Relaxed crystal structures

YBiCo2Se5 (P4/nmm), relaxed in r2SCAN+rVV10:
{"group": "P4/nmm", "origin": 2, "cell": {"a": 3.857, "c": 27.142}, "sites": [["Y", "2c", 0.25, 0.25, 0.2161], ["Bi", "2c", 0.25, 0.25, 0.9399], ["Co", "4f", 0.75, 0.25, 0.4049], ["Se", "2c", 0.25, 0.25, 0.0909], ["Se", "2c", 0.25, 0.25, 0.3542], ["Se", "2c", 0.25, 0.25, 0.5448], ["Se", "2c", 0.25, 0.25, 0.7332], ["Se", "2c", 0.25, 0.25, 0.8349]]}

YBiCo2Se5 (Cm), relaxed in r2SCAN+rVV10:
{"group": "Cm", "cell": {"a": 13.425, "b": 4.085, "c": 9.886, "beta": 120.52}, "sites": [["Y", "2a", 0.4, 0, 0.1], ["Bi", "2a", 0.5808, 0, 0.8703], ["Co", "2a", 0.7778, 0, 0.4107], ["Co", "2a", 0.1905, 0, 0.5503], ["Se", "2a", -0.0145, 0, -0.0081], ["Se", "2a", 0.7902, 0, 0.1769], ["Se", "2a", 0.1925, 0, 0.7937], ["Se", "2a", 0.5988, 0, 0.4103], ["Se", "2a", 0.3689, 0, 0.5524]]}

YBiCo2Se5 (P21/m), relaxed in r2SCAN+rVV10:
{"group": "P2_1/m", "cell": {"a": 7.238, "b": 3.997, "c": 31.231, "beta": 89.81}, "sites": [["Y", "2e", 0.2581, 0.25, 0.0042], ["Y", "2e", 0.8999, 0.25, 0.1119], ["Bi", "2e", 0.5422, 0.25, 0.229], ["Bi", "2e", 0.0453, 0.75, 0.2186], ["Co", "2e", 0.1281, 0.75, 0.4088], ["Co", "2e", 0.6239, 0.75, 0.4092], ["Co", "2e", 0.3755, 0.25, 0.4192], ["Co", "2e", 0.8765, 0.25, 0.4178], ["Se", "2e", 0.5936, 0.25, 0.0493], ["Se", "2e", 0.0616, 0.75, 0.0528], ["Se", "2e", 0.2125, 0.25, 0.1602], ["Se", "2e", 0.7249, 0.75, 0.158], ["Se", "2e", 0.8694, 0.25, 0.2729], ["Se", "2e", 0.3716, 0.75, 0.2767], ["Se", "2e", 0.1295, 0.25, 0.3684], ["Se", "2e", 0.6239, 0.25, 0.3689], ["Se", "2e", 0.375, 0.75, 0.4593], ["Se", "2e", 0.8759, 0.75, 0.4584]]}

CoSe (P-3m1), relaxed in r2SCAN+rVV10:
{"group": "P-3m1", "cell": {"a": 3.861, "c": 6.405}, "sites": [["Co", "2d", "1/3", "2/3", 0.3749], ["Se", "2d", "1/3", "2/3", 0.7516]]}

YBiCo2Se5 (Pm), relaxed in r2SCAN+rVV10:
{"group": "Pm", "cell": {"a": 4.03, "b": 3.938, "c": 13.624, "beta": 90.19}, "sites": [["Y", "1a", 0, 0, 0], ["Bi", "1b", 0.4042, 0.5, 0.2932], ["Co", "1a", 0.9975, 0, 0.5517], ["Co", "1b", 0.4947, 0.5, 0.7476], ["Se", "1a", 0.4966, 0, 0.6476], ["Se", "1a", 0.9718, 0, 0.2208], ["Se", "1b", 0.5, 0.5, 0.0574], ["Se", "1b", 0.9597, 0.5, 0.454], ["Se", "1b", 0.9959, 0.5, 0.8441]]}

YBiCo2Se5 (P21/m), relaxed in r2SCAN+rVV10:
{"group": "P2_1/m", "cell": {"a": 4.048, "b": 3.925, "c": 27.376, "beta": 89.75}, "sites": [["Y", "2e", 0.2479, 0.25, 0.0687], ["Bi", "2e", 0.6231, 0.75, 0.4205], ["Co", "2e", 0.7438, 0.75, 0.194], ["Co", "2e", 0.2478, 0.25, 0.2915], ["Se", "2e", 0.7488, 0.75, 0.0405], ["Se", "2e", 0.2454, 0.75, 0.1461], ["Se", "2e", 0.7464, 0.25, 0.2439], ["Se", "2e", 0.1976, 0.75, 0.34], ["Se", "2e", 0.2121, 0.25, 0.4587]]}

YBiCo2Se5 (P21/m), relaxed in r2SCAN+rVV10:
{"group": "P2_1/m", "cell": {"a": 6.924, "b": 4.017, "c": 33.01, "beta": 86.14}, "sites": [["Y", "2e", 0.2494, 0.25, 0.0008], ["Y", "2e", 0.4867, 0.25, 0.2971], ["Bi", "2e", 0.1111, 0.25, 0.4098], ["Bi", "2e", 0.6147, 0.75, 0.3986], ["Co", "2e", 0.5465, 0.25, 0.1211], ["Co", "2e", 0.0419, 0.75, 0.122], ["Co", "2e", 0.8533, 0.25, 0.2177], ["Co", "2e", 0.3414, 0.75, 0.2134], ["Se", "2e", 0.5712, 0.25, 0.0485], ["Se", "2e", 0.0652, 0.75, 0.0492], ["Se", "2e", 0.8701, 0.25, 0.1449], ["Se", "2e", 0.3721, 0.75, 0.1416], ["Se", "2e", 0.1796, 0.25, 0.2388], ["Se", "2e", 0.6666, 0.75, 0.2396], ["Se", "2e", 0.7996, 0.25, 0.3426], ["Se", "2e", 0.2945, 0.75, 0.3413], ["Se", "2e", 0.4343, 0.25, 0.4525], ["Se", "2e", 0.9222, 0.75, 0.4549]]}

YBiCo2Se5 (P21/m), relaxed in r2SCAN+rVV10:
{"group": "P2_1/m", "cell": {"a": 6.908, "b": 4.013, "c": 16.985, "beta": 97.4}, "sites": [["Y", "2e", 0.2512, 0.25, -0.0019], ["Bi", "2e", 0.3586, 0.25, 0.4102], ["Co", "2e", 0.6615, 0.25, 0.2412], ["Co", "2e", 0.1531, 0.75, 0.2344], ["Se", "2e", 0.6128, 0.25, 0.0981], ["Se", "2e", 0.1159, 0.75, 0.0933], ["Se", "2e", 0.011, 0.25, 0.2832], ["Se", "2e", 0.5031, 0.75, 0.2842], ["Se", "2e", 0.7569, 0.25, 0.4917]]}

YBiCo2Se5 (Cmcm), relaxed in r2SCAN+rVV10:
{"group": "Cmcm", "cell": {"a": 3.817, "b": 12.655, "c": 16.83}, "sites": [["Y", "4c", 0, 0.5035, 0.25], ["Bi", "4a", 0, 0, 0], ["Co", "8f", 0, 0.2593, 0.1219], ["Se", "4c", 0, 0.1689, 0.25], ["Se", "8f", 0, 0.3508, 0.5614], ["Se", "8f", 0, 0.1089, 0.6487]]}

YBiCo2Se5 (C2), relaxed in r2SCAN+rVV10:
{"group": "C2", "cell": {"a": 5.627, "b": 5.638, "c": 27.222, "beta": 90.37}, "sites": [["Y", "4c", 0.2424, 0, 0.2265], ["Bi", "4c", 0.1948, 0.4469, 0.0801], ["Co", "4c", 0.2453, 0.4987, 0.353], ["Co", "4c", 0.2484, 0.9987, 0.451], ["Se", "2a", 0, 0.192, 0], ["Se", "2b", 0, 0.2487, 0.5], ["Se", "4c", 0.0031, 0.7487, 0.5979], ["Se", "4c", 0.0063, 0.2488, 0.6962], ["Se", "4c", 0.2259, 0.9837, 0.1162], ["Se", "4c", 0.2413, 0.4998, 0.1969]]}

YBiCo2Se5 (P1), relaxed in r2SCAN+rVV10:
{"group": "P1", "cell": {"a": 7.959, "b": 3.977, "c": 13.606, "alpha": 90.2, "beta": 90.02, "gamma": 89.82}, "sites": [["Y", "1a", 0, 0, 0.003], ["Bi", "1a", 0.5027, 0.0451, 0.9994], ["Y", "1a", 0.25, 0.493, 0.2886], ["Bi", "1a", 0.7488, 0.4922, 0.2984], ["Co", "1a", 0.0009, -0.0046, 0.548], ["Co", "1a", 0.4991, -0.0021, 0.5497], ["Co", "1a", 0.2466, 0.4975, 0.7458], ["Co", "1a", 0.754, 0.4979, 0.7448], ["Se", "1a", 0.2487, -0.003, 0.6479], ["Se", "1a", 0.7514, -0.0029, 0.6462], ["Se", "1a", 0.006, -0.0088, 0.2265], ["Se", "1a", 0.493, -0.006, 0.2304], ["Se", "1a", 0.2424, 0.4992, 0.0675], ["Se", "1a", 0.7571, 0.4999, 0.0654], ["Se", "1a", 0.0097, 0.4938, 0.4502], ["Se", "1a", 0.49, 0.4972, 0.4521], ["Se", "1a", 0.0002, 0.4978, 0.8466], ["Se", "1a", 0.5004, 0.5166, 0.839]]}

YBiSe3 (P21/m), no spin, relaxed in r2SCAN+rVV10:
{"group": "P2_1/m", "cell": {"a": 4.152, "b": 3.931, "c": 16.553, "beta": 89.81}, "sites": [["Y", "2e", 0.2518, 0.25, 0.1121], ["Bi", "2e", 0.5997, 0.75, 0.3699], ["Se", "2e", 0.7505, 0.75, 0.067], ["Se", "2e", 0.1893, 0.75, 0.2379], ["Se", "2e", 0.2087, 0.25, 0.4338]]}

YBiCo2Se5 (Pm), relaxed in r2SCAN+rVV10:
{"group": "Pm", "cell": {"a": 4.046, "b": 3.924, "c": 27.386, "beta": 89.87}, "sites": [["Y", "1a", 0.25, 0, 0.0687], ["Y", "1b", 0.7492, 0.5, 0.9309], ["Bi", "1b", 0.6267, 0.5, 0.6148], ["Bi", "1a", 0.3938, 0, 0.7745], ["Co", "1b", 0.7482, 0.5, 0.1938], ["Co", "1a", 0.2468, 0, 0.2912], ["Co", "1b", 0.7449, 0.5, 0.3885], ["Co", "1a", 0.2506, 0, 0.4858], ["Se", "1b", 0.7504, 0.5, 0.0402], ["Se", "1b", 0.2489, 0.5, 0.146], ["Se", "1a", 0.7475, 0, 0.2436], ["Se", "1b", 0.2458, 0.5, 0.3409], ["Se", "1a", 0.7485, 0, 0.4382], ["Se", "1b", 0.2007, 0.5, 0.5342], ["Se", "1a", 0.2167, 0, 0.6529], ["Se", "1b", 0.7966, 0.5, 0.7353], ["Se", "1a", 0.8128, 0, 0.8547], ["Se", "1a", 0.2503, 0, 0.9595]]}

YBiCo2Se5 (P21/m), relaxed in r2SCAN+U+rVV10:
{"group": "P2_1/m", "cell": {"a": 4.077, "b": 3.948, "c": 27.684, "beta": 89.83}, "sites": [["Y", "2e", 0.2487, 0.25, 0.0675], ["Bi", "2e", 0.6152, 0.75, 0.4222], ["Co", "2e", 0.7458, 0.75, 0.1929], ["Co", "2e", 0.2505, 0.25, 0.2931], ["Se", "2e", 0.7492, 0.75, 0.04], ["Se", "2e", 0.247, 0.75, 0.1438], ["Se", "2e", 0.7488, 0.25, 0.2441], ["Se", "2e", 0.194, 0.75, 0.343], ["Se", "2e", 0.2108, 0.25, 0.4597]]}

YBiCo2Se5 (P21/m), relaxed in r2SCAN+U+rVV10:
{"group": "P2_1/m", "cell": {"a": 6.958, "b": 4.055, "c": 17.096, "beta": 97.75}, "sites": [["Y", "2e", 0.2512, 0.25, -0.0022], ["Bi", "2e", 0.3607, 0.25, 0.4108], ["Co", "2e", 0.6656, 0.25, 0.2414], ["Co", "2e", 0.1583, 0.75, 0.2335], ["Se", "2e", 0.6138, 0.25, 0.0969], ["Se", "2e", 0.118, 0.75, 0.0913], ["Se", "2e", 0.0155, 0.25, 0.2846], ["Se", "2e", 0.5065, 0.75, 0.2873], ["Se", "2e", 0.7559, 0.25, 0.4937]]}

YBiCo2Se5 (P21/m), relaxed in r2SCAN+rVV10:
{"group": "P2_1/m", "cell": {"a": 7.298, "b": 4, "c": 30.806, "beta": 92.73}, "sites": [["Y", "2e", 0.1515, 0.25, 0.218], ["Y", "2e", 0.7255, 0.25, 0.8993], ["Bi", "2e", 0.3516, 0.25, 0.7747], ["Bi", "2e", 0.7806, 0.25, 0.0937], ["Co", "2e", 0.1045, 0.25, 0.4079], ["Co", "2e", 0.1411, 0.25, 0.5818], ["Co", "2e", 0.6087, 0.25, 0.4082], ["Co", "2e", 0.6421, 0.25, 0.5834], ["Se", "2e", 0.018, 0.25, 0.8386], ["Se", "2e", 0.0988, 0.25, 0.0501], ["Se", "2e", 0.3663, 0.25, 0.4578], ["Se", "2e", 0.3985, 0.25, 0.6326], ["Se", "2e", 0.4075, 0.25, 0.9524], ["Se", "2e", 0.4443, 0.25, 0.1575], ["Se", "2e", 0.6722, 0.25, 0.7318], ["Se", "2e", 0.8344, 0.25, 0.272], ["Se", "2e", 0.867, 0.25, 0.4589], ["Se", "2e", 0.9049, 0.25, 0.6331]]}
